Relaxed structures from a DFT study of Mg on Ru's site at the coherent twin boundary on (10-12) in Ru (P63/mmc)

They can include metastable forms and reference structures, such as a clean host or a free molecule. Learned potentials proposed many of the starting structures, and made any amorphous part.

A guest at one site (MgRu263), relaxed in r2SCAN:
264
Lattice="8.1128 -6.3332 0 8.1128 6.3332 0 0 0 34.8499" pbc="T T T"
Ru 2.705 -0.4 0.459
Ru 5.409 -0.398 0.462
Ru 8.114 -0.398 0.464
Ru 10.816 -0.398 0.464
Ru 13.521 -0.398 0.462
Ru 8.112 5.933 0.459
Ru 5.408 -4.146 0.981
Ru 8.114 -4.15 0.978
Ru 10.816 -4.15 0.978
Ru 5.409 2.187 0.981
Ru 8.113 2.184 0.981
Ru 10.817 2.184 0.981
Ru 4.054 -2.14 2.02
Ru 6.762 -2.14 2.018
Ru 9.465 -2.131 2.031
Ru 12.168 -2.14 2.018
Ru 6.763 4.193 2.02
Ru 9.465 4.192 2.017
Ru 1.352 0.462 2.566
Ru 4.055 0.452 2.557
Ru 6.762 0.456 2.561
Ru 9.465 0.456 2.57
Ru 12.168 0.456 2.561
Ru 14.875 0.452 2.557
Ru 5.407 -3.861 3.613
Ru 8.116 -3.859 3.619
Ru 10.814 -3.859 3.619
Ru 5.41 2.472 3.613
Ru 8.112 2.472 3.614
Ru 10.818 2.472 3.614
Ru 2.706 -1.27 4.107
Ru 5.408 -1.268 4.108
Ru 8.111 -1.276 4.115
Ru 10.819 -1.276 4.115
Ru 13.522 -1.268 4.108
Ru 8.112 5.063 4.107
Ru 1.352 0.72 5.189
Ru 4.055 0.722 5.191
Ru 6.765 0.718 5.194
Ru 9.465 0.706 5.226
Ru 12.165 0.718 5.194
Ru 14.875 0.722 5.191
Ru 4.054 -3.039 5.726
Ru 6.763 -3.037 5.711
Ru 9.465 -3.021 5.75
Ru 12.167 -3.037 5.711
Ru 6.764 3.295 5.726
Ru 9.465 3.296 5.721
Ru 2.704 -1.036 6.691
Ru 5.402 -1.045 6.678
Ru 8.104 -1.043 6.686
Ru 10.826 -1.043 6.686
Ru 13.528 -1.045 6.678
Ru 8.113 5.297 6.691
Ru 8.112 -4.66 7.324
Ru 2.705 1.673 7.324
Ru 5.402 1.707 7.334
Ru 8.093 1.718 7.31
Ru 10.837 1.718 7.31
Ru 13.528 1.707 7.334
Ru 9.465 -2.799 8.64
Ru 4.066 -2.74 8.64
Ru 6.788 -2.734 8.64
Ru 12.142 -2.734 8.64
Ru 1.352 -0.169 8.64
Ru 4.078 -0.159 8.64
Ru 6.694 -0.151 8.64
Ru 12.236 -0.151 8.64
Ru 14.852 -0.159 8.64
Mg 9.465 -0.091 8.64
Ru 6.751 3.593 8.64
Ru 9.465 3.579 8.64
Ru 5.402 1.707 9.945
Ru 13.528 1.707 9.945
Ru 8.112 -4.66 9.956
Ru 2.705 1.673 9.956
Ru 8.093 1.718 9.969
Ru 10.837 1.718 9.969
Ru 2.704 -1.036 10.588
Ru 5.402 -1.045 10.601
Ru 8.104 -1.043 10.593
Ru 10.826 -1.043 10.593
Ru 13.528 -1.045 10.601
Ru 8.113 5.297 10.588
Ru 9.465 -3.021 11.53
Ru 4.054 -3.039 11.553
Ru 6.763 -3.037 11.568
Ru 12.167 -3.037 11.568
Ru 6.764 3.295 11.553
Ru 9.465 3.296 11.558
Ru 1.352 0.72 12.09
Ru 4.055 0.722 12.088
Ru 6.765 0.718 12.085
Ru 9.465 0.706 12.054
Ru 12.165 0.718 12.085
Ru 14.875 0.722 12.088
Ru 2.706 -1.27 13.172
Ru 5.408 -1.268 13.171
Ru 8.111 -1.276 13.164
Ru 10.819 -1.276 13.164
Ru 13.522 -1.268 13.171
Ru 8.112 5.063 13.172
Ru 5.407 -3.861 13.666
Ru 8.116 -3.859 13.66
Ru 10.814 -3.859 13.66
Ru 5.41 2.472 13.666
Ru 8.112 2.472 13.665
Ru 10.818 2.472 13.665
Ru 1.352 0.462 14.713
Ru 4.055 0.452 14.723
Ru 6.762 0.456 14.719
Ru 9.465 0.456 14.709
Ru 12.168 0.456 14.719
Ru 14.875 0.452 14.723
Ru 9.465 -2.131 15.248
Ru 4.054 -2.14 15.26
Ru 6.762 -2.14 15.262
Ru 12.168 -2.14 15.262
Ru 6.763 4.193 15.26
Ru 9.465 4.192 15.262
Ru 5.408 -4.146 16.299
Ru 8.114 -4.15 16.301
Ru 10.816 -4.15 16.301
Ru 5.409 2.187 16.299
Ru 8.113 2.184 16.298
Ru 10.817 2.184 16.298
Ru 2.705 -0.4 16.821
Ru 5.409 -0.398 16.817
Ru 8.114 -0.398 16.816
Ru 10.816 -0.398 16.816
Ru 13.521 -0.398 16.817
Ru 8.112 5.933 16.821
Ru 4.056 -2.419 17.885
Ru 6.761 -2.416 17.883
Ru 9.465 -2.418 17.879
Ru 12.169 -2.416 17.883
Ru 6.761 3.914 17.885
Ru 9.465 3.92 17.881
Ru 6.761 -5.002 18.403
Ru 9.465 -5.002 18.403
Ru 4.056 1.331 18.403
Ru 6.761 1.332 18.402
Ru 9.465 1.332 18.404
Ru 12.169 1.332 18.402
Ru 2.704 -0.678 19.442
Ru 5.409 -0.677 19.441
Ru 8.113 -0.677 19.441
Ru 10.817 -0.677 19.441
Ru 13.521 -0.677 19.441
Ru 8.113 5.655 19.442
Ru 5.408 -3.271 19.982
Ru 8.113 -3.27 19.982
Ru 10.817 -3.27 19.982
Ru 5.409 3.063 19.982
Ru 8.113 3.063 19.981
Ru 10.817 3.063 19.981
Ru 1.352 1.044 21.04
Ru 4.057 1.046 21.039
Ru 6.761 1.044 21.039
Ru 9.465 1.045 21.04
Ru 12.169 1.044 21.039
Ru 14.873 1.046 21.039
Ru 4.056 -1.544 21.535
Ru 6.761 -1.544 21.533
Ru 9.465 -1.544 21.533
Ru 12.169 -1.544 21.533
Ru 6.761 4.789 21.535
Ru 9.465 4.789 21.533
Ru 5.409 -3.534 22.613
Ru 8.113 -3.534 22.612
Ru 10.817 -3.534 22.612
Ru 5.408 2.799 22.613
Ru 8.112 2.799 22.613
Ru 10.817 2.799 22.613
Ru 8.113 -6.116 23.145
Ru 2.704 0.218 23.145
Ru 5.408 0.218 23.144
Ru 8.112 0.218 23.145
Ru 10.818 0.218 23.145
Ru 13.522 0.218 23.144
Ru 4.057 -1.78 24.113
Ru 6.761 -1.78 24.114
Ru 9.465 -1.78 24.112
Ru 12.169 -1.78 24.114
Ru 6.76 4.554 24.113
Ru 9.465 4.553 24.114
Ru 6.761 -4.508 24.754
Ru 9.465 -4.509 24.755
Ru 4.056 1.825 24.754
Ru 6.761 1.823 24.756
Ru 9.465 1.826 24.754
Ru 12.169 1.823 24.756
Ru 5.408 -2.656 26.065
Ru 8.114 -2.656 26.065
Ru 10.816 -2.656 26.065
Ru 2.704 -0.067 26.065
Ru 5.408 -0.067 26.065
Ru 8.113 -0.067 26.065
Ru 10.817 -0.067 26.065
Ru 13.522 -0.067 26.065
Ru 5.409 3.677 26.065
Ru 8.112 3.677 26.065
Ru 10.818 3.677 26.065
Ru 8.113 6.266 26.065
Ru 6.761 -4.508 27.375
Ru 9.465 -4.509 27.374
Ru 4.056 1.825 27.375
Ru 6.761 1.823 27.373
Ru 9.465 1.826 27.375
Ru 12.169 1.823 27.373
Ru 4.057 -1.78 28.016
Ru 6.761 -1.78 28.016
Ru 9.465 -1.78 28.017
Ru 12.169 -1.78 28.016
Ru 6.76 4.554 28.016
Ru 9.465 4.553 28.015
Ru 8.113 -6.116 28.984
Ru 2.704 0.218 28.984
Ru 5.408 0.218 28.985
Ru 8.112 0.218 28.985
Ru 10.818 0.218 28.985
Ru 13.522 0.218 28.985
Ru 5.409 -3.534 29.516
Ru 8.113 -3.534 29.517
Ru 10.817 -3.534 29.517
Ru 5.408 2.799 29.516
Ru 8.112 2.799 29.516
Ru 10.817 2.799 29.516
Ru 4.056 -1.544 30.594
Ru 6.761 -1.544 30.596
Ru 9.465 -1.544 30.596
Ru 12.169 -1.544 30.596
Ru 6.761 4.789 30.594
Ru 9.465 4.789 30.596
Ru 1.352 1.044 31.089
Ru 4.057 1.046 31.09
Ru 6.761 1.044 31.09
Ru 9.465 1.045 31.089
Ru 12.169 1.044 31.09
Ru 14.873 1.046 31.09
Ru 5.408 -3.271 32.147
Ru 8.113 -3.27 32.148
Ru 10.817 -3.27 32.148
Ru 5.409 3.063 32.147
Ru 8.113 3.063 32.148
Ru 10.817 3.063 32.148
Ru 2.704 -0.678 32.687
Ru 5.409 -0.677 32.688
Ru 8.113 -0.677 32.689
Ru 10.817 -0.677 32.689
Ru 13.521 -0.677 32.688
Ru 8.113 5.655 32.687
Ru 6.761 -5.002 33.726
Ru 9.465 -5.002 33.726
Ru 4.056 1.331 33.726
Ru 6.761 1.332 33.727
Ru 9.465 1.332 33.726
Ru 12.169 1.332 33.727
Ru 4.056 -2.419 34.244
Ru 6.761 -2.416 34.246
Ru 9.465 -2.418 34.25
Ru 12.169 -2.416 34.246
Ru 6.761 3.914 34.244
Ru 9.465 3.92 34.248

A guest at one site (MgRu263), relaxed in r2SCAN:
264
Lattice="8.1128 -6.3332 0 8.1128 6.3332 0 0 0 34.8499" pbc="T T T"
Ru 2.705 -0.402 0.45
Ru 5.408 -0.396 0.455
Ru 8.111 -0.396 0.456
Ru 10.819 -0.396 0.456
Ru 13.522 -0.396 0.455
Ru 8.112 5.931 0.45
Ru 5.409 -4.145 0.975
Ru 8.112 -4.148 0.968
Ru 10.818 -4.148 0.968
Ru 5.408 2.188 0.975
Ru 8.113 2.184 0.971
Ru 10.817 2.184 0.971
Ru 4.056 -2.139 2.01
Ru 6.76 -2.136 2.009
Ru 9.465 -2.14 2.009
Ru 12.17 -2.136 2.009
Ru 6.761 4.194 2.01
Ru 9.465 4.2 2.016
Ru 1.352 0.457 2.551
Ru 4.058 0.458 2.558
Ru 6.759 0.456 2.553
Ru 9.465 0.458 2.553
Ru 12.171 0.456 2.553
Ru 14.872 0.458 2.558
Ru 5.409 -3.859 3.611
Ru 8.109 -3.862 3.596
Ru 10.821 -3.862 3.596
Ru 5.408 2.474 3.611
Ru 8.112 2.474 3.607
Ru 10.818 2.474 3.607
Ru 2.707 -1.271 4.102
Ru 5.411 -1.27 4.105
Ru 8.111 -1.27 4.097
Ru 10.819 -1.27 4.097
Ru 13.519 -1.27 4.105
Ru 8.11 5.062 4.102
Ru 1.352 0.732 5.183
Ru 4.063 0.723 5.176
Ru 6.765 0.718 5.187
Ru 9.465 0.723 5.182
Ru 12.165 0.718 5.187
Ru 14.867 0.723 5.176
Ru 4.057 -3.035 5.716
Ru 6.77 -3.031 5.721
Ru 9.465 -3.038 5.675
Ru 12.16 -3.031 5.721
Ru 6.76 3.298 5.716
Ru 9.465 3.311 5.716
Ru 2.702 -1.041 6.687
Ru 5.416 -1.042 6.688
Ru 8.109 -1.015 6.674
Ru 10.821 -1.015 6.674
Ru 13.514 -1.042 6.688
Ru 8.115 5.292 6.687
Ru 8.089 -4.715 7.254
Ru 2.729 1.618 7.254
Ru 5.401 1.695 7.329
Ru 8.116 1.708 7.328
Ru 10.814 1.708 7.328
Ru 13.529 1.695 7.329
Ru 4.07 -2.755 8.64
Mg 9.465 -2.773 8.64
Ru 6.735 -2.723 8.64
Ru 12.195 -2.723 8.64
Ru 1.352 -0.151 8.64
Ru 4.059 -0.17 8.64
Ru 14.871 -0.17 8.64
Ru 6.768 -0.146 8.64
Ru 9.465 -0.145 8.64
Ru 12.162 -0.146 8.64
Ru 6.747 3.578 8.64
Ru 9.465 3.596 8.64
Ru 8.089 -4.715 10.026
Ru 2.729 1.618 10.026
Ru 5.401 1.695 9.951
Ru 8.116 1.708 9.951
Ru 10.814 1.708 9.951
Ru 13.529 1.695 9.951
Ru 2.702 -1.041 10.592
Ru 5.416 -1.042 10.591
Ru 8.109 -1.015 10.605
Ru 10.821 -1.015 10.605
Ru 13.514 -1.042 10.591
Ru 8.115 5.292 10.592
Ru 4.057 -3.035 11.564
Ru 6.77 -3.031 11.558
Ru 9.465 -3.038 11.605
Ru 12.16 -3.031 11.558
Ru 6.76 3.298 11.564
Ru 9.465 3.311 11.563
Ru 1.352 0.732 12.097
Ru 4.063 0.723 12.104
Ru 6.765 0.718 12.092
Ru 9.465 0.723 12.098
Ru 12.165 0.718 12.092
Ru 14.867 0.723 12.104
Ru 2.707 -1.271 13.177
Ru 5.411 -1.27 13.175
Ru 8.111 -1.27 13.183
Ru 10.819 -1.27 13.183
Ru 13.519 -1.27 13.175
Ru 8.11 5.062 13.177
Ru 5.409 -3.859 13.668
Ru 8.109 -3.862 13.684
Ru 10.821 -3.862 13.684
Ru 5.408 2.474 13.668
Ru 8.112 2.474 13.673
Ru 10.818 2.474 13.673
Ru 1.352 0.457 14.728
Ru 4.058 0.458 14.722
Ru 6.759 0.456 14.726
Ru 9.465 0.458 14.726
Ru 12.171 0.456 14.726
Ru 14.872 0.458 14.722
Ru 4.056 -2.139 15.27
Ru 6.76 -2.136 15.27
Ru 9.465 -2.14 15.27
Ru 12.17 -2.136 15.27
Ru 6.761 4.194 15.27
Ru 9.465 4.2 15.263
Ru 5.409 -4.145 16.304
Ru 8.112 -4.148 16.311
Ru 10.818 -4.148 16.311
Ru 5.408 2.188 16.304
Ru 8.113 2.184 16.308
Ru 10.817 2.184 16.308
Ru 2.705 -0.402 16.829
Ru 5.408 -0.396 16.824
Ru 8.111 -0.396 16.823
Ru 10.819 -0.396 16.823
Ru 13.522 -0.396 16.824
Ru 8.112 5.931 16.829
Ru 4.057 -2.415 17.889
Ru 6.76 -2.417 17.893
Ru 9.465 -2.417 17.891
Ru 12.169 -2.417 17.893
Ru 6.76 3.918 17.889
Ru 9.465 3.917 17.89
Ru 6.76 -5 18.41
Ru 9.465 -5.003 18.411
Ru 4.057 1.333 18.41
Ru 6.761 1.333 18.409
Ru 9.465 1.336 18.405
Ru 12.169 1.333 18.409
Ru 2.705 -0.677 19.448
Ru 5.408 -0.677 19.448
Ru 8.113 -0.677 19.448
Ru 10.817 -0.677 19.448
Ru 13.522 -0.677 19.448
Ru 8.112 5.657 19.448
Ru 5.409 -3.27 19.988
Ru 8.113 -3.27 19.988
Ru 10.817 -3.27 19.988
Ru 5.408 3.063 19.988
Ru 8.113 3.063 19.987
Ru 10.817 3.063 19.987
Ru 1.352 1.046 21.044
Ru 4.057 1.044 21.045
Ru 6.761 1.046 21.043
Ru 9.465 1.045 21.044
Ru 12.169 1.046 21.043
Ru 14.873 1.044 21.045
Ru 4.057 -1.544 21.538
Ru 6.761 -1.544 21.538
Ru 9.465 -1.543 21.538
Ru 12.169 -1.544 21.538
Ru 6.76 4.79 21.538
Ru 9.465 4.789 21.538
Ru 5.408 -3.534 22.617
Ru 8.113 -3.534 22.616
Ru 10.817 -3.534 22.616
Ru 5.409 2.799 22.617
Ru 8.112 2.799 22.616
Ru 10.817 2.799 22.616
Ru 8.113 -6.115 23.148
Ru 2.704 0.218 23.148
Ru 5.409 0.218 23.148
Ru 8.113 0.218 23.148
Ru 10.817 0.218 23.148
Ru 13.521 0.218 23.148
Ru 4.056 -1.78 24.116
Ru 6.761 -1.778 24.115
Ru 9.465 -1.779 24.116
Ru 12.169 -1.778 24.115
Ru 6.761 4.554 24.116
Ru 9.465 4.554 24.115
Ru 6.761 -4.509 24.756
Ru 9.465 -4.508 24.755
Ru 4.056 1.824 24.756
Ru 6.761 1.825 24.755
Ru 9.465 1.824 24.756
Ru 12.169 1.825 24.755
Ru 5.409 -2.657 26.065
Ru 8.112 -2.657 26.065
Ru 10.818 -2.657 26.065
Ru 2.704 -0.068 26.065
Ru 5.409 -0.068 26.065
Ru 8.113 -0.068 26.065
Ru 10.817 -0.068 26.065
Ru 13.521 -0.068 26.065
Ru 5.408 3.676 26.065
Ru 8.113 3.676 26.065
Ru 10.817 3.676 26.065
Ru 8.113 6.265 26.065
Ru 6.761 -4.509 27.373
Ru 9.465 -4.508 27.374
Ru 4.056 1.824 27.373
Ru 6.761 1.825 27.374
Ru 9.465 1.824 27.373
Ru 12.169 1.825 27.374
Ru 4.056 -1.78 28.013
Ru 6.761 -1.778 28.014
Ru 9.465 -1.779 28.013
Ru 12.169 -1.778 28.014
Ru 6.761 4.554 28.013
Ru 9.465 4.554 28.014
Ru 8.113 -6.115 28.981
Ru 2.704 0.218 28.981
Ru 5.409 0.218 28.981
Ru 8.113 0.218 28.981
Ru 10.817 0.218 28.981
Ru 13.521 0.218 28.981
Ru 5.408 -3.534 29.512
Ru 8.113 -3.534 29.513
Ru 10.817 -3.534 29.513
Ru 5.409 2.799 29.512
Ru 8.112 2.799 29.513
Ru 10.817 2.799 29.513
Ru 4.057 -1.544 30.591
Ru 6.761 -1.544 30.591
Ru 9.465 -1.543 30.591
Ru 12.169 -1.544 30.591
Ru 6.76 4.79 30.591
Ru 9.465 4.789 30.591
Ru 1.352 1.046 31.085
Ru 4.057 1.044 31.084
Ru 6.761 1.046 31.086
Ru 9.465 1.045 31.085
Ru 12.169 1.046 31.086
Ru 14.873 1.044 31.084
Ru 5.409 -3.27 32.141
Ru 8.113 -3.27 32.141
Ru 10.817 -3.27 32.141
Ru 5.408 3.063 32.141
Ru 8.113 3.063 32.143
Ru 10.817 3.063 32.143
Ru 2.705 -0.677 32.681
Ru 5.408 -0.677 32.681
Ru 8.113 -0.677 32.681
Ru 10.817 -0.677 32.681
Ru 13.522 -0.677 32.681
Ru 8.112 5.657 32.681
Ru 6.76 -5 33.719
Ru 9.465 -5.003 33.718
Ru 4.057 1.333 33.719
Ru 6.761 1.333 33.72
Ru 9.465 1.336 33.724
Ru 12.169 1.333 33.72
Ru 4.057 -2.415 34.24
Ru 6.76 -2.417 34.236
Ru 9.465 -2.417 34.238
Ru 12.169 -2.417 34.236
Ru 6.76 3.918 34.24
Ru 9.465 3.917 34.239

A guest at one site (MgRu263), relaxed in r2SCAN:
264
Lattice="8.1128 -6.3332 0 8.1128 6.3332 0 0 0 34.8499" pbc="T T T"
Ru 2.706 -0.412 0.454
Ru 5.408 -0.41 0.459
Ru 8.113 -0.41 0.457
Ru 10.817 -0.41 0.459
Ru 13.52 -0.412 0.454
Ru 8.113 5.926 0.46
Ru 5.409 -4.159 0.97
Ru 8.113 -4.159 0.974
Ru 10.816 -4.159 0.97
Ru 5.41 2.171 0.974
Ru 8.113 2.178 0.982
Ru 10.815 2.171 0.974
Ru 4.059 -2.152 2.007
Ru 6.762 -2.153 2.014
Ru 9.464 -2.153 2.014
Ru 12.167 -2.152 2.007
Ru 6.762 4.183 2.011
Ru 9.464 4.183 2.011
Ru 1.352 0.441 2.549
Ru 14.874 0.441 2.549
Ru 4.061 0.444 2.557
Ru 6.758 0.441 2.553
Ru 9.468 0.441 2.553
Ru 12.165 0.444 2.557
Ru 5.402 -3.879 3.597
Ru 8.113 -3.875 3.607
Ru 10.824 -3.879 3.597
Ru 5.413 2.463 3.617
Ru 8.113 2.456 3.612
Ru 10.813 2.463 3.617
Ru 2.707 -1.287 4.097
Ru 5.412 -1.291 4.121
Ru 8.113 -1.282 4.115
Ru 10.813 -1.291 4.121
Ru 13.518 -1.287 4.097
Ru 8.113 5.047 4.119
Ru 1.358 0.677 5.166
Ru 4.059 0.706 5.185
Ru 6.763 0.704 5.196
Ru 9.463 0.704 5.196
Ru 12.167 0.706 5.185
Ru 14.868 0.677 5.166
Ru 4.058 -3.039 5.71
Ru 6.735 -3.029 5.668
Ru 9.49 -3.029 5.668
Ru 12.168 -3.039 5.71
Ru 6.762 3.285 5.706
Ru 9.463 3.285 5.706
Ru 8.113 -1.083 6.696
Ru 2.702 -1.036 6.676
Ru 5.417 -1.05 6.708
Ru 10.808 -1.05 6.708
Ru 13.523 -1.036 6.676
Ru 8.113 5.265 6.688
Mg 8.113 -4.562 7.328
Ru 2.754 1.706 7.331
Ru 5.392 1.699 7.334
Ru 8.113 1.714 7.345
Ru 10.834 1.699 7.334
Ru 13.472 1.706 7.331
Ru 4.048 -2.752 8.644
Ru 12.177 -2.752 8.644
Ru 4.039 -0.161 8.638
Ru 12.186 -0.161 8.638
Ru 1.377 -0.142 8.63
Ru 6.782 -0.125 8.636
Ru 9.444 -0.125 8.636
Ru 14.849 -0.142 8.63
Ru 6.762 3.585 8.652
Ru 9.464 3.585 8.652
Ru 6.734 -2.666 8.764
Ru 9.492 -2.666 8.764
Ru 2.7 1.703 9.95
Ru 13.526 1.703 9.95
Ru 8.113 -4.696 10.028
Ru 5.406 1.693 9.962
Ru 8.113 1.711 9.958
Ru 10.82 1.693 9.962
Ru 2.697 -1.02 10.594
Ru 5.42 -1.018 10.586
Ru 8.113 -1.027 10.591
Ru 10.805 -1.018 10.586
Ru 13.528 -1.02 10.594
Ru 8.113 5.33 10.571
Ru 4.058 -3.018 11.561
Ru 6.758 -3.018 11.561
Ru 9.467 -3.018 11.561
Ru 12.168 -3.018 11.561
Ru 6.762 3.319 11.556
Ru 9.464 3.319 11.556
Ru 1.357 0.727 12.111
Ru 4.052 0.736 12.092
Ru 6.757 0.738 12.102
Ru 9.468 0.738 12.102
Ru 12.174 0.736 12.092
Ru 14.868 0.727 12.111
Ru 2.706 -1.256 13.167
Ru 5.407 -1.257 13.167
Ru 8.113 -1.257 13.168
Ru 10.819 -1.257 13.167
Ru 13.52 -1.256 13.167
Ru 8.113 5.068 13.171
Ru 5.408 -3.845 13.67
Ru 8.113 -3.849 13.671
Ru 10.818 -3.845 13.67
Ru 5.41 2.482 13.665
Ru 8.113 2.491 13.66
Ru 10.816 2.482 13.665
Ru 1.353 0.465 14.729
Ru 4.057 0.463 14.725
Ru 6.761 0.465 14.725
Ru 9.465 0.465 14.725
Ru 12.169 0.463 14.725
Ru 14.873 0.465 14.729
Ru 4.057 -2.127 15.263
Ru 6.76 -2.13 15.263
Ru 9.466 -2.13 15.263
Ru 12.169 -2.127 15.263
Ru 6.761 4.203 15.266
Ru 9.464 4.203 15.266
Ru 5.409 -4.137 16.303
Ru 8.113 -4.137 16.302
Ru 10.817 -4.137 16.303
Ru 5.408 2.198 16.299
Ru 8.113 2.193 16.305
Ru 10.817 2.198 16.299
Ru 2.705 -0.388 16.82
Ru 5.408 -0.389 16.821
Ru 8.113 -0.385 16.818
Ru 10.817 -0.389 16.821
Ru 13.521 -0.388 16.82
Ru 8.113 5.942 16.823
Ru 4.056 -2.411 17.888
Ru 6.761 -2.409 17.886
Ru 9.465 -2.409 17.886
Ru 12.17 -2.411 17.888
Ru 6.76 3.924 17.886
Ru 9.465 3.924 17.886
Ru 6.761 -4.995 18.407
Ru 9.465 -4.995 18.407
Ru 4.057 1.338 18.406
Ru 6.76 1.337 18.406
Ru 9.465 1.337 18.406
Ru 12.168 1.338 18.406
Ru 2.704 -0.671 19.444
Ru 5.409 -0.67 19.442
Ru 8.113 -0.671 19.445
Ru 10.817 -0.67 19.442
Ru 13.521 -0.671 19.444
Ru 8.113 5.663 19.444
Ru 5.409 -3.265 19.984
Ru 8.113 -3.263 19.983
Ru 10.817 -3.265 19.984
Ru 5.408 3.07 19.983
Ru 8.113 3.069 19.984
Ru 10.818 3.07 19.983
Ru 1.352 1.049 21.041
Ru 4.056 1.05 21.041
Ru 6.761 1.05 21.041
Ru 9.465 1.05 21.041
Ru 12.169 1.05 21.041
Ru 14.874 1.049 21.041
Ru 4.057 -1.54 21.536
Ru 6.76 -1.541 21.535
Ru 9.465 -1.541 21.535
Ru 12.169 -1.54 21.536
Ru 6.761 4.793 21.536
Ru 9.465 4.793 21.536
Ru 5.408 -3.53 22.613
Ru 8.113 -3.53 22.615
Ru 10.817 -3.53 22.613
Ru 5.408 2.803 22.614
Ru 8.113 2.803 22.613
Ru 10.817 2.803 22.614
Ru 8.113 -6.112 23.143
Ru 2.704 0.22 23.145
Ru 5.409 0.221 23.143
Ru 8.113 0.22 23.145
Ru 10.817 0.221 23.143
Ru 13.522 0.22 23.145
Ru 4.056 -1.777 24.114
Ru 6.761 -1.778 24.114
Ru 9.465 -1.778 24.114
Ru 12.169 -1.777 24.114
Ru 6.761 4.556 24.114
Ru 9.465 4.556 24.114
Ru 6.761 -4.51 24.755
Ru 9.465 -4.51 24.755
Ru 4.056 1.823 24.755
Ru 6.761 1.823 24.755
Ru 9.465 1.823 24.755
Ru 12.169 1.823 24.755
Ru 5.409 -2.659 26.062
Ru 8.113 -2.659 26.062
Ru 10.817 -2.659 26.062
Ru 2.704 -0.07 26.062
Ru 5.408 -0.07 26.066
Ru 8.113 -0.069 26.062
Ru 10.817 -0.07 26.066
Ru 13.521 -0.07 26.062
Ru 5.409 3.674 26.062
Ru 8.113 3.674 26.062
Ru 10.817 3.674 26.062
Ru 8.113 6.263 26.066
Ru 6.76 -4.512 27.373
Ru 9.465 -4.512 27.373
Ru 4.056 1.82 27.373
Ru 6.761 1.821 27.373
Ru 9.465 1.821 27.373
Ru 12.17 1.82 27.373
Ru 4.056 -1.786 28.013
Ru 6.761 -1.787 28.013
Ru 9.465 -1.787 28.013
Ru 12.169 -1.786 28.013
Ru 6.761 4.547 28.013
Ru 9.465 4.547 28.013
Ru 8.113 -6.122 28.98
Ru 2.704 0.212 28.981
Ru 5.409 0.21 28.979
Ru 8.113 0.211 28.982
Ru 10.817 0.21 28.979
Ru 13.521 0.212 28.981
Ru 5.409 -3.542 29.513
Ru 8.113 -3.541 29.513
Ru 10.817 -3.542 29.513
Ru 5.408 2.792 29.513
Ru 8.113 2.791 29.512
Ru 10.817 2.792 29.513
Ru 4.057 -1.553 30.591
Ru 6.761 -1.553 30.592
Ru 9.465 -1.553 30.592
Ru 12.169 -1.553 30.591
Ru 6.761 4.78 30.591
Ru 9.465 4.78 30.591
Ru 1.353 1.035 31.085
Ru 4.056 1.036 31.085
Ru 6.761 1.035 31.085
Ru 9.465 1.035 31.085
Ru 12.169 1.036 31.085
Ru 14.873 1.035 31.085
Ru 5.408 -3.278 32.144
Ru 8.113 -3.279 32.142
Ru 10.817 -3.278 32.144
Ru 5.409 3.054 32.142
Ru 8.113 3.054 32.144
Ru 10.817 3.054 32.142
Ru 2.703 -0.686 32.682
Ru 5.409 -0.688 32.683
Ru 8.113 -0.682 32.686
Ru 10.816 -0.688 32.683
Ru 13.522 -0.686 32.682
Ru 8.113 5.646 32.684
Ru 6.761 -5.013 33.719
Ru 9.464 -5.013 33.719
Ru 4.057 1.32 33.72
Ru 6.761 1.32 33.719
Ru 9.464 1.32 33.719
Ru 12.168 1.32 33.72
Ru 4.056 -2.429 34.238
Ru 6.76 -2.429 34.241
Ru 9.466 -2.429 34.241
Ru 12.17 -2.429 34.238
Ru 6.761 3.902 34.238
Ru 9.464 3.902 34.238
